Relaxed crystal structures

Ti2MoMn (Fm-3m), relaxed in r2SCAN:
{"group": "Fm-3m", "cell": {"a": 6.28}, "sites": [["Ti", "8c", 0.25, 0.25, 0.25], ["Mn", "4a", 0, 0, 0], ["Mo", "4b", 0.5, 0.5, 0.5]]}

Ti2MoMn (Fm-3m), no spin, relaxed in r2SCAN:
{"group": "Fm-3m", "cell": {"a": 6.127}, "sites": [["Ti", "8c", 0.25, 0.25, 0.25], ["Mn", "4a", 0, 0, 0], ["Mo", "4b", 0.5, 0.5, 0.5]]}

MoCrNi6 (P4/mmm), relaxed in r2SCAN:
{"group": "P4/mmm", "cell": {"a": 3.538, "c": 7.213}, "sites": [["Mo", "1a", 0, 0, 0], ["Cr", "1d", 0.5, 0.5, 0.5], ["Ni", "1c", 0.5, 0.5, 0], ["Ni", "1b", 0, 0, 0.5], ["Ni", "4i", 0, 0.5, 0.2501]]}

MoCrRh6 (P-6m2), relaxed in r2SCAN:
{"group": "P-6m2", "cell": {"a": 5.435, "c": 4.31}, "sites": [["Mo", "1c", "1/3", "2/3", 0], ["Cr", "1f", "2/3", "1/3", 0.5], ["Rh", "3j", 0.8318, 0.1682, 0], ["Rh", "3k", 0.1663, 0.8337, 0.5]]}

MoMnIr6 (P-6m2), relaxed in r2SCAN:
{"group": "P-6m2", "cell": {"a": 5.48, "c": 4.365}, "sites": [["Mo", "1c", "1/3", "2/3", 0], ["Mn", "1f", "2/3", "1/3", 0.5], ["Ir", "3j", 0.8324, 0.1676, 0], ["Ir", "3k", 0.166, 0.834, 0.5]]}

MoMnRu6 (P-6m2), relaxed in r2SCAN:
{"group": "P-6m2", "cell": {"a": 5.445, "c": 4.283}, "sites": [["Mo", "1c", "1/3", "2/3", 0], ["Mn", "1f", "2/3", "1/3", 0.5], ["Ru", "3j", 0.8295, 0.1705, 0], ["Ru", "3k", 0.1645, 0.8355, 0.5]]}

MoMnRuIr5 (Amm2), relaxed in r2SCAN:
{"group": "Amm2", "cell": {"a": 4.346, "b": 5.462, "c": 9.5}, "sites": [["Mn", "2a", 0, 0, 0], ["Ru", "2a", 0, 0, 0.5011], ["Ir", "4d", 0, 0.2513, 0.2499], ["Mo", "2b", 0.5, 0, 0.3349], ["Ir", "2b", 0.5, 0, 0.8345], ["Ir", "4e", 0.5, 0.2518, 0.5818]]}

Mo3MnIr12 (P-6m2), relaxed in r2SCAN:
{"group": "P-6m2", "cell": {"a": 5.49, "c": 8.775}, "sites": [["Mn", "1e", "2/3", "1/3", 0], ["Mo", "2h", "1/3", "2/3", 0.2469], ["Mo", "1f", "2/3", "1/3", 0.5], ["Ir", "3j", 0.166, 0.834, 0], ["Ir", "6n", 0.8345, 0.1655, 0.2523], ["Ir", "3k", 0.1665, 0.8335, 0.5]]}

MoCrRh5Pt (Amm2), relaxed in r2SCAN:
{"group": "Amm2", "cell": {"a": 4.341, "b": 5.465, "c": 9.44}, "sites": [["Cr", "2a", 0, 0, 0], ["Pt", "2a", 0, 0, 0.4982], ["Rh", "4d", 0, 0.2512, 0.2495], ["Mo", "2b", 0.5, 0, 0.3277], ["Rh", "2b", 0.5, 0, 0.8334], ["Rh", "4e", 0.5, 0.2539, 0.5824]]}

Mo3CrRh12 (P-6m2), relaxed in r2SCAN:
{"group": "P-6m2", "cell": {"a": 5.448, "c": 8.652}, "sites": [["Cr", "1e", "2/3", "1/3", 0], ["Mo", "2h", "1/3", "2/3", 0.2476], ["Mo", "1f", "2/3", "1/3", 0.5], ["Rh", "3j", 0.1664, 0.8336, 0], ["Rh", "6n", 0.8329, 0.1671, 0.2508], ["Rh", "3k", 0.1666, 0.8334, 0.5]]}

Mo3CrRh11Pt (Amm2), relaxed in PBEsol:
{"group": "Amm2", "cell": {"a": 8.623, "b": 5.425, "c": 9.381}, "sites": [["Cr", "2a", 0, 0, 0], ["Pt", "2a", 0, 0, 0.4994], ["Rh", "4d", 0, 0.2498, 0.2499], ["Mo", "4c", 0.2518, 0, 0.3311], ["Rh", "4c", 0.2487, 0, 0.8335], ["Rh", "8f", 0.2502, 0.2525, 0.5825], ["Mo", "2b", 0.5, 0, -0.0004], ["Rh", "2b", 0.5, 0, 0.4994], ["Rh", "4e", 0.5, 0.2517, 0.2495]]}

Mo3CrRh11Pt (Amm2), relaxed in r2SCAN:
{"group": "Amm2", "cell": {"a": 8.687, "b": 5.461, "c": 9.449}, "sites": [["Cr", "2a", 0, 0, 0], ["Pt", "2a", 0, 0, 0.4998], ["Rh", "4d", 0, 0.25, 0.25], ["Mo", "4c", 0.2508, 0, 0.331], ["Rh", "4c", 0.2514, 0, 0.8328], ["Rh", "8f", 0.2529, 0.2512, 0.583], ["Mo", "2b", 0.5, 0, -0.0004], ["Rh", "2b", 0.5, 0, 0.4989], ["Rh", "4e", 0.5, 0.251, 0.2496]]}

Mo3CrRh11Pt (Pmm2), relaxed in r2SCAN:
{"group": "Pmm2", "cell": {"a": 4.339, "b": 5.469, "c": 9.442}, "sites": [["Cr", "1a", 0, 0, 0], ["Mo", "1b", 0, 0.5, 0.4979], ["Rh", "1a", 0, 0, 0.4982], ["Rh", "1b", 0, 0.5, -0.0002], ["Rh", "2g", 0, 0.2508, 0.2499], ["Rh", "2g", 0, 0.2537, 0.7465], ["Mo", "1c", 0.5, 0, 0.3302], ["Mo", "1d", 0.5, 0.5, 0.8324], ["Pt", "1c", 0.5, 0, 0.8325], ["Rh", "1d", 0.5, 0.5, 0.3311], ["Rh", "2h", 0.5, 0.2498, 0.5797], ["Rh", "2h", 0.5, 0.2514, 0.0827]]}
